Relaxed structures from a DFT study of NF3 adsorbed on bare W(110)

They can include metastable forms and reference structures, such as a clean host or a free molecule. Learned potentials proposed many of the starting structures, and made any amorphous part.

A slab (F3NW64), relaxed in r2SCAN+rVV10 with the first 32 atoms held:
68
Lattice="10.9511 0 0 -3.6504 10.3248 0 0 0 24" pbc="T T F"
W 0.913 1.291 5
W 3.65 1.291 5
W 6.388 1.291 5
W 9.126 1.291 5
W 0 3.872 5
W 2.738 3.872 5
W 5.476 3.872 5
W 8.213 3.872 5
W -0.913 6.453 5
W 1.825 6.453 5
W 4.563 6.453 5
W 7.301 6.453 5
W -1.825 9.034 5
W 0.913 9.034 5
W 3.65 9.034 5
W 6.388 9.034 5
W 0 0 7.235
W 2.738 0 7.235
W 5.476 0 7.235
W 8.213 0 7.235
W -0.913 2.581 7.235
W 1.825 2.581 7.235
W 4.563 2.581 7.235
W 7.301 2.581 7.235
W -1.825 5.162 7.235
W 0.913 5.162 7.235
W 3.65 5.162 7.235
W 6.388 5.162 7.235
W -2.738 7.744 7.235
W 0 7.744 7.235
W 2.738 7.744 7.235
W 5.476 7.744 7.235
W 0.91 1.292 9.477
W 3.649 1.288 9.474
W 6.381 1.296 9.482
W 9.125 1.29 9.475
W 0 3.872 9.475
W 2.745 3.867 9.483
W 5.477 3.873 9.475
W 8.215 3.87 9.477
W -0.912 6.453 9.48
W 1.825 6.452 9.476
W 4.561 6.455 9.478
W 7.3 6.452 9.48
W -1.825 9.035 9.481
W 0.915 9.033 9.477
W 3.651 9.035 9.475
W 6.388 9.034 9.481
W 8.212 0.001 11.64
W 10.949 0 11.641
W -0.913 2.582 11.643
W 1.808 2.58 11.628
W 7.316 2.583 11.632
W -1.822 5.164 11.641
W 0.912 5.162 11.642
W 3.644 5.181 11.631
W 6.395 5.171 11.628
W -2.738 7.744 11.648
W 0.001 7.741 11.641
W 2.737 7.745 11.643
W 5.476 7.747 11.641
W -0.917 10.318 11.631
W 1.828 10.312 11.63
W 4.564 2.579 11.713
N 4.535 2.646 14.018
F 4.331 3.896 14.607
F 3.577 1.89 14.674
F 5.692 2.239 14.68

A slab (F3NW64), relaxed in r2SCAN+rVV10 with the first 32 atoms held:
68
Lattice="10.9511 0 0 -3.6504 10.3248 0 0 0 24" pbc="T T F"
W 0.913 1.291 5
W 3.65 1.291 5
W 6.388 1.291 5
W 9.126 1.291 5
W 0 3.872 5
W 2.738 3.872 5
W 5.476 3.872 5
W 8.213 3.872 5
W -0.913 6.453 5
W 1.825 6.453 5
W 4.563 6.453 5
W 7.301 6.453 5
W -1.825 9.034 5
W 0.913 9.034 5
W 3.65 9.034 5
W 6.388 9.034 5
W 0 0 7.235
W 2.738 0 7.235
W 5.476 0 7.235
W 8.213 0 7.235
W -0.913 2.581 7.235
W 1.825 2.581 7.235
W 4.563 2.581 7.235
W 7.301 2.581 7.235
W -1.825 5.162 7.235
W 0.913 5.162 7.235
W 3.65 5.162 7.235
W 6.388 5.162 7.235
W -2.738 7.744 7.235
W 0 7.744 7.235
W 2.738 7.744 7.235
W 5.476 7.744 7.235
W 0.912 1.291 9.48
W 3.651 1.291 9.48
W 6.391 1.289 9.478
W 9.126 1.291 9.476
W 0 3.871 9.475
W 2.735 3.873 9.478
W 5.475 3.87 9.475
W 8.206 3.877 9.483
W 4.57 6.447 9.482
W -0.91 6.451 9.477
W 1.826 6.453 9.475
W 7.303 6.456 9.473
W -1.826 9.033 9.482
W 0.913 9.034 9.48
W 3.65 9.034 9.475
W 6.386 9.036 9.477
W -0.001 0.002 11.641
W 2.737 -0.001 11.648
W -0.913 2.582 11.641
W 1.822 2.579 11.641
W 4.556 2.571 11.627
W 7.306 2.564 11.632
W -1.811 5.164 11.629
W 0.912 5.162 11.643
W 3.633 5.161 11.632
W -2.733 7.75 11.632
W 0.002 7.743 11.641
W 2.739 7.744 11.64
W 5.472 7.757 11.629
W 1.824 10.321 11.641
W 4.563 10.324 11.643
W 6.389 5.164 11.714
N 6.354 5.112 14.018
F 6.827 3.948 14.628
F 5.105 5.229 14.632
F 7.072 6.077 14.702

A slab (F3NW64), relaxed in r2SCAN+rVV10 with the first 32 atoms held:
68
Lattice="10.9511 0 0 -3.6504 10.3248 0 0 0 24" pbc="T T F"
W 0.913 1.291 5
W 3.65 1.291 5
W 6.388 1.291 5
W 9.126 1.291 5
W 0 3.872 5
W 2.738 3.872 5
W 5.476 3.872 5
W 8.213 3.872 5
W -0.913 6.453 5
W 1.825 6.453 5
W 4.563 6.453 5
W 7.301 6.453 5
W -1.825 9.034 5
W 0.913 9.034 5
W 3.65 9.034 5
W 6.388 9.034 5
W 0 0 7.235
W 2.738 0 7.235
W 5.476 0 7.235
W 8.213 0 7.235
W -0.913 2.581 7.235
W 1.825 2.581 7.235
W 4.563 2.581 7.235
W 7.301 2.581 7.235
W -1.825 5.162 7.235
W 0.913 5.162 7.235
W 3.65 5.162 7.235
W 6.388 5.162 7.235
W -2.738 7.744 7.235
W 0 7.744 7.235
W 2.738 7.744 7.235
W 5.476 7.744 7.235
W 0.913 1.291 9.479
W 3.651 1.291 9.479
W 6.389 1.29 9.477
W 9.126 1.29 9.478
W 0 3.872 9.478
W 2.738 3.873 9.478
W 5.476 3.872 9.477
W 8.214 3.872 9.477
W -0.913 6.453 9.478
W 1.825 6.453 9.478
W 4.562 6.453 9.478
W 7.3 6.452 9.479
W -1.825 9.034 9.479
W 0.912 9.034 9.478
W 3.65 9.034 9.478
W 6.388 9.034 9.479
W 0 0 11.643
W 8.213 0 11.642
W -0.913 2.581 11.642
W 1.823 2.58 11.639
W 4.564 2.579 11.638
W 7.302 2.58 11.638
W -1.824 5.162 11.641
W 0.911 5.162 11.639
W 3.649 5.163 11.641
W 6.391 5.163 11.638
W -2.737 7.745 11.643
W 0 7.744 11.642
W 2.737 7.746 11.64
W 5.476 7.746 11.639
W -0.913 10.324 11.643
W 1.826 10.323 11.641
F 3.758 5.056 14.9
F 4.642 3.107 15.099
F 5.885 4.854 15.125
N 4.704 4.372 15.653

A slab (F3NW64), relaxed in r2SCAN+rVV10 with the first 32 atoms held:
68
Lattice="10.9511 0 0 -3.6504 10.3248 0 0 0 24" pbc="T T F"
W 0.913 1.291 5
W 3.65 1.291 5
W 6.388 1.291 5
W 9.126 1.291 5
W 0 3.872 5
W 2.738 3.872 5
W 5.476 3.872 5
W 8.213 3.872 5
W -0.913 6.453 5
W 1.825 6.453 5
W 4.563 6.453 5
W 7.301 6.453 5
W -1.825 9.034 5
W 0.913 9.034 5
W 3.65 9.034 5
W 6.388 9.034 5
W 0 0 7.235
W 2.738 0 7.235
W 5.476 0 7.235
W 8.213 0 7.235
W -0.913 2.581 7.235
W 1.825 2.581 7.235
W 4.563 2.581 7.235
W 7.301 2.581 7.235
W -1.825 5.162 7.235
W 0.913 5.162 7.235
W 3.65 5.162 7.235
W 6.388 5.162 7.235
W -2.738 7.744 7.235
W 0 7.744 7.235
W 2.738 7.744 7.235
W 5.476 7.744 7.235
W 0.905 1.3 9.47
W 3.641 1.288 9.475
W 6.383 1.296 9.457
W 9.134 1.293 9.491
W -0.007 3.875 9.466
W 2.724 3.877 9.482
W 5.457 3.881 9.475
W 8.209 3.888 9.478
W -0.918 6.446 9.483
W 1.828 6.447 9.479
W 4.555 6.447 9.492
W 7.295 6.452 9.519
W -1.821 9.043 9.468
W 0.911 9.031 9.469
W 3.64 9.04 9.473
W 6.388 9.043 9.498
W 5.477 0.003 11.641
W 1.814 2.59 11.624
W 4.525 2.553 11.602
W 7.206 2.615 11.603
W 0.915 5.164 11.636
W 0.028 7.751 11.633
W 2.722 7.771 11.644
W -0.929 10.32 11.617
W 8.093 0.074 11.652
W 9.99 2.619 11.665
W -1.788 5.104 11.656
W 6.346 5.104 11.72
W 3.631 5.214 11.7
W -2.653 7.751 11.703
W 5.446 7.88 11.666
W -3.602 10.276 11.727
N 6.871 8.622 12.797
F 9.665 0.88 13.105
F 7.893 5.972 13.12
F 5.019 5.362 13.33

A slab (F3NW64), relaxed in rev-vdW-DF2 with the first 32 atoms held:
68
Lattice="10.9873 0 0 -3.6624 10.3589 0 0 0 24.0792" pbc="T T F"
W 0.916 1.295 5.016
W 3.662 1.295 5.016
W 6.409 1.295 5.016
W 9.156 1.295 5.016
W 0 3.885 5.016
W 2.747 3.885 5.016
W 5.494 3.885 5.016
W 8.24 3.885 5.016
W -0.916 6.474 5.016
W 1.831 6.474 5.016
W 4.578 6.474 5.016
W 7.325 6.474 5.016
W -1.831 9.064 5.016
W 0.916 9.064 5.016
W 3.662 9.064 5.016
W 6.409 9.064 5.016
W 0 0 7.259
W 2.747 0 7.259
W 5.494 0 7.259
W 8.24 0 7.259
W -0.916 2.59 7.259
W 1.831 2.59 7.259
W 4.578 2.59 7.259
W 7.325 2.59 7.259
W -1.831 5.179 7.259
W 0.916 5.179 7.259
W 3.662 5.179 7.259
W 6.409 5.179 7.259
W -2.747 7.77 7.259
W 0 7.77 7.259
W 2.747 7.77 7.259
W 5.494 7.77 7.259
W 0.917 1.285 9.509
W 3.663 1.29 9.512
W 6.405 1.307 9.519
W 9.13 1.313 9.513
W 0.004 3.881 9.498
W 2.754 3.882 9.499
W 5.495 3.901 9.508
W 8.242 3.893 9.488
W -0.909 6.474 9.498
W 1.858 6.454 9.514
W 4.58 6.475 9.492
W 7.325 6.478 9.502
W -1.849 9.055 9.486
W 0.91 9.063 9.512
W 3.66 9.068 9.5
W 6.405 9.072 9.502
W -1.827 5.197 11.642
W 6.417 5.207 11.622
W 2.758 7.766 11.647
W 5.501 7.794 11.648
W 0.003 0.013 11.676
W 1.754 2.615 11.658
W 4.531 2.584 11.679
W 10.062 2.601 11.65
W 0.909 5.161 11.653
W -2.74 7.789 11.655
W 0.005 7.757 11.654
W -0.927 10.341 11.725
W 1.878 10.295 11.704
W 4.575 10.356 11.657
W 7.335 2.609 11.889
W 3.67 5.164 11.919
N 4.159 0.937 12.856
F 7.22 2.578 13.779
F 3.641 5.208 13.811
F 4.071 1.001 14.379

A slab (F3NW64), relaxed in vdW-DF2 with the first 32 atoms held:
68
Lattice="11.2424 0 0 -3.7475 10.5994 0 0 0 24.6384" pbc="T T F"
W 0.937 1.325 5.133
W 3.747 1.325 5.133
W 6.558 1.325 5.133
W 9.369 1.325 5.133
W 0 3.975 5.133
W 2.811 3.975 5.133
W 5.622 3.975 5.133
W 8.431 3.975 5.133
W -0.937 6.625 5.133
W 1.873 6.625 5.133
W 4.684 6.625 5.133
W 7.495 6.625 5.133
W -1.874 9.274 5.133
W 0.937 9.274 5.133
W 3.747 9.274 5.133
W 6.558 9.274 5.133
W 0 0 7.427
W 2.811 0 7.427
W 5.622 0 7.427
W 8.431 0 7.427
W -0.937 2.65 7.427
W 1.873 2.65 7.427
W 4.684 2.65 7.427
W 7.495 2.65 7.427
W -1.874 5.299 7.427
W 0.937 5.299 7.427
W 3.747 5.299 7.427
W 6.558 5.299 7.427
W -2.811 7.95 7.427
W 0 7.95 7.427
W 2.811 7.95 7.427
W 5.622 7.95 7.427
W 0.923 1.33 9.72
W 3.739 1.313 9.706
W 9.337 1.345 9.737
W 0.006 3.973 9.719
W 8.437 3.978 9.713
W -0.929 6.628 9.727
W 1.904 6.602 9.737
W 4.686 6.631 9.713
W 7.498 6.628 9.728
W -1.876 9.271 9.737
W 0.946 9.263 9.72
W 3.744 9.28 9.719
W 6.559 9.283 9.727
W 6.527 1.353 9.751
W 2.847 3.954 9.751
W 5.625 3.98 9.763
W 11.23 0.006 11.942
W 1.831 2.633 11.914
W -0.929 2.658 11.919
W -1.856 5.313 11.916
W 0.924 5.287 11.921
W 6.592 5.348 11.899
W 0.01 7.94 11.942
W -2.81 7.95 11.948
W 2.816 7.96 11.919
W 5.627 7.971 11.916
W -0.964 10.561 11.893
W 1.872 10.553 11.914
W 4.676 10.583 11.921
W 4.651 2.603 12.22
W 7.544 2.679 12.186
W 3.759 5.356 12.186
N 4.547 2.46 14.006
F 7.606 2.621 14.117
F 3.685 5.394 14.117
F 4.444 2.318 15.367

A slab (F3NW64), relaxed in rev-vdW-DF2 with the first 32 atoms held:
68
Lattice="10.9873 0 0 -3.6624 10.3589 0 0 0 24.0792" pbc="T T F"
W 0.916 1.295 5.016
W 3.662 1.295 5.016
W 6.409 1.295 5.016
W 9.156 1.295 5.016
W 0 3.885 5.016
W 2.747 3.885 5.016
W 5.494 3.885 5.016
W 8.24 3.885 5.016
W -0.916 6.474 5.016
W 1.831 6.474 5.016
W 4.578 6.474 5.016
W 7.325 6.474 5.016
W -1.831 9.064 5.016
W 0.916 9.064 5.016
W 3.662 9.064 5.016
W 6.409 9.064 5.016
W 0 0 7.259
W 2.747 0 7.259
W 5.494 0 7.259
W 8.24 0 7.259
W -0.916 2.59 7.259
W 1.831 2.59 7.259
W 4.578 2.59 7.259
W 7.325 2.59 7.259
W -1.831 5.179 7.259
W 0.916 5.179 7.259
W 3.662 5.179 7.259
W 6.409 5.179 7.259
W -2.747 7.77 7.259
W 0 7.77 7.259
W 2.747 7.77 7.259
W 5.494 7.77 7.259
W 0.907 1.306 9.496
W 3.654 1.291 9.502
W 6.405 1.299 9.485
W 9.165 1.297 9.518
W -0.008 3.89 9.493
W 2.733 3.89 9.511
W 5.475 3.894 9.504
W 8.235 3.901 9.508
W -0.92 6.468 9.51
W 1.835 6.468 9.506
W 4.571 6.468 9.517
W 7.32 6.472 9.544
W -1.829 9.073 9.496
W 0.914 9.061 9.497
W 3.653 9.069 9.502
W 6.409 9.073 9.522
W 4.537 2.553 11.634
W 7.23 2.62 11.64
W 5.491 0.002 11.675
W 8.116 0.076 11.683
W 1.816 2.598 11.654
W 10.02 2.628 11.697
W -1.79 5.119 11.69
W 6.367 5.125 11.749
W 0.919 5.181 11.669
W 3.639 5.236 11.73
W -2.661 7.769 11.726
W 0.03 7.777 11.665
W 2.735 7.79 11.678
W 5.466 7.899 11.697
W -0.933 10.356 11.651
W -3.616 10.314 11.758
N 6.904 8.653 12.827
F 9.718 0.897 13.168
F 7.945 5.96 13.19
F 5.014 5.306 13.382

A slab (F3NW64), relaxed in vdW-DF2 with the first 32 atoms held:
68
Lattice="11.2424 0 0 -3.7475 10.5994 0 0 0 24.6384" pbc="T T F"
W 0.937 1.325 5.133
W 3.747 1.325 5.133
W 6.558 1.325 5.133
W 9.369 1.325 5.133
W 0 3.975 5.133
W 2.811 3.975 5.133
W 5.622 3.975 5.133
W 8.431 3.975 5.133
W -0.937 6.625 5.133
W 1.873 6.625 5.133
W 4.684 6.625 5.133
W 7.495 6.625 5.133
W -1.874 9.274 5.133
W 0.937 9.274 5.133
W 3.747 9.274 5.133
W 6.558 9.274 5.133
W 0 0 7.427
W 2.811 0 7.427
W 5.622 0 7.427
W 8.431 0 7.427
W -0.937 2.65 7.427
W 1.873 2.65 7.427
W 4.684 2.65 7.427
W 7.495 2.65 7.427
W -1.874 5.299 7.427
W 0.937 5.299 7.427
W 3.747 5.299 7.427
W 6.558 5.299 7.427
W -2.811 7.95 7.427
W 0 7.95 7.427
W 2.811 7.95 7.427
W 5.622 7.95 7.427
W 0.929 1.336 9.72
W 3.739 1.32 9.724
W 6.554 1.331 9.705
W 9.379 1.327 9.744
W -0.011 3.981 9.715
W 2.795 3.982 9.734
W 5.601 3.986 9.729
W 8.428 3.993 9.733
W -0.942 6.617 9.735
W 1.878 6.618 9.73
W 4.676 6.618 9.745
W -1.871 9.282 9.72
W 0.936 9.271 9.72
W 3.736 9.279 9.726
W 6.556 9.285 9.748
W 7.49 6.622 9.779
W 2.791 0.002 11.926
W 4.636 2.6 11.904
W 1.86 2.661 11.927
W 7.39 2.68 11.913
W 0.941 5.301 11.943
W 0.037 7.961 11.941
W 1.87 10.597 11.95
W 8.283 0.073 11.956
W 10.25 2.698 11.972
W -1.818 5.229 11.969
W 6.511 5.219 12.025
W 3.71 5.357 12.008
W -2.695 7.962 12.003
W 2.799 7.966 11.957
W 5.589 8.104 11.979
W -3.677 10.549 12.039
N 7.078 8.834 13.101
F 9.968 0.922 13.468
F 8.131 6.065 13.497
F 5.123 5.43 13.689
